Relaxed structures from a DFT study of gaseous Ga(NEt2)3; name: tris(diethylamido)gallium

They can include metastable forms and fragments. An ion may have rearranged or come apart. Learned potentials proposed many of the starting structures.

The neutral form of Ga(NEt2)3 (12 C, 1 Ga, 30 H and 3 N atoms, singlet), relaxed in ωB97X-D3(BJ):
46
pbc="F F F"
Ga 0.158 0.029 -0.099
C -2.597 -0.178 -1.808
C -2.709 0.33 -0.374
N -1.453 0.881 0.105
C -1.566 1.956 1.076
C -2.046 1.509 2.459
H -2.312 0.643 -2.484
H -3.551 -0.604 -2.156
H -1.83 -0.965 -1.889
H -3.475 1.128 -0.336
H -3.095 -0.486 0.272
H -0.581 2.442 1.181
H -2.253 2.734 0.686
H -2.139 2.367 3.146
H -1.337 0.791 2.902
H -3.031 1.018 2.399
C 1.012 2.851 -1.426
C 1.866 2.388 -0.251
N 1.734 0.963 -0.001
C 2.855 0.359 0.701
C 2.992 0.798 2.161
H 1.142 3.93 -1.606
H 1.297 2.309 -2.342
H -0.057 2.665 -1.241
H 1.619 3.001 0.642
H 2.929 2.603 -0.474
H 2.738 -0.737 0.669
H 3.797 0.589 0.162
H 2.08 0.544 2.726
H 3.147 1.885 2.242
H 3.848 0.3 2.647
C 0.75 -2.528 -2.731
C 1.319 -2.261 -1.335
N 0.343 -1.776 -0.374
C -0.657 -2.743 0.046
C -1.137 -2.482 1.47
H 0.344 -1.601 -3.169
H -0.065 -3.269 -2.696
H 1.527 -2.915 -3.41
H 1.786 -3.189 -0.95
H 2.129 -1.517 -1.417
H -1.535 -2.777 -0.633
H -0.206 -3.752 0.001
H -1.904 -3.212 1.774
H -0.294 -2.544 2.176
H -1.581 -1.477 1.561

The cation of Ga(NEt2)3 (12 C, 1 Ga, 30 H and 3 N atoms, charge +1, doublet), relaxed in ωB97X-D3(BJ):
46
pbc="F F F"
Ga -0.041 -0.022 -0.009
C -2.695 0.36 -1.535
C -2.653 1.088 -0.198
N -1.283 1.237 0.291
C -1.071 2.293 1.276
C -1.749 2.042 2.621
H -2.114 0.905 -2.296
H -3.728 0.264 -1.898
H -2.289 -0.663 -1.459
H -3.078 2.1 -0.32
H -3.297 0.568 0.536
H 0.016 2.42 1.429
H -1.43 3.25 0.853
H -1.529 2.857 3.328
H -1.407 1.093 3.066
H -2.842 1.985 2.513
C 1.553 1.786 -1.99
C 2.304 1.777 -0.668
N 1.751 0.839 0.282
C 2.55 0.542 1.449
C 1.761 -0.17 2.536
H 2.013 2.506 -2.681
H 1.588 0.797 -2.472
H 0.503 2.083 -1.846
H 2.271 2.774 -0.183
H 3.378 1.548 -0.799
H 3.397 -0.083 1.099
H 3.005 1.482 1.811
H 1.377 -1.137 2.176
H 0.919 0.448 2.884
H 2.406 -0.37 3.403
C 1.189 -2.296 -2.72
C 1.449 -2.111 -1.226
N 0.27 -1.731 -0.454
C -0.776 -2.748 -0.35
C -1.697 -2.484 0.833
H 0.774 -1.378 -3.167
H 0.47 -3.11 -2.902
H 2.119 -2.551 -3.251
H 1.865 -3.045 -0.804
H 2.228 -1.341 -1.082
H -1.369 -2.824 -1.281
H -0.283 -3.727 -0.218
H -2.474 -3.259 0.907
H -1.13 -2.478 1.778
H -2.222 -1.518 0.739

The anion of Ga(NEt2)3 (12 C, 1 Ga, 30 H and 3 N atoms, charge -1, doublet), relaxed in ωB97X-D3(BJ):
46
pbc="F F F"
Ga 0.266 -0.346 0.658
C -2.572 0.259 -1.386
C -2.532 0.658 0.09
N -1.189 0.942 0.547
C -1.145 1.933 1.598
C -1.799 1.525 2.929
H -2.261 1.107 -2.019
H -3.59 -0.047 -1.689
H -1.877 -0.574 -1.571
H -3.156 1.569 0.222
H -3.049 -0.129 0.686
H -0.088 2.182 1.795
H -1.624 2.877 1.249
H -1.704 2.326 3.685
H -1.314 0.614 3.316
H -2.873 1.31 2.799
C 1.113 1.601 -2.005
C 1.699 1.886 -0.622
N 1.843 0.676 0.159
C 2.956 0.695 1.076
C 2.841 1.682 2.249
H 0.943 2.535 -2.569
H 1.789 0.954 -2.588
H 0.149 1.084 -1.902
H 1.066 2.661 -0.133
H 2.699 2.357 -0.752
H 3.078 -0.321 1.494
H 3.9 0.92 0.526
H 1.967 1.427 2.871
H 2.711 2.716 1.888
H 3.743 1.657 2.889
C 0.8 -2.277 -2.942
C 1.192 -2.062 -1.474
N 0.052 -1.803 -0.615
C -0.56 -3.036 -0.167
C -1.894 -2.818 0.54
H 0.32 -1.368 -3.338
H 0.084 -3.109 -3.054
H 1.683 -2.505 -3.568
H 1.771 -2.95 -1.124
H 1.884 -1.207 -1.409
H -0.735 -3.712 -1.031
H 0.115 -3.606 0.518
H -2.299 -3.773 0.918
H -1.769 -2.137 1.398
H -2.634 -2.371 -0.141
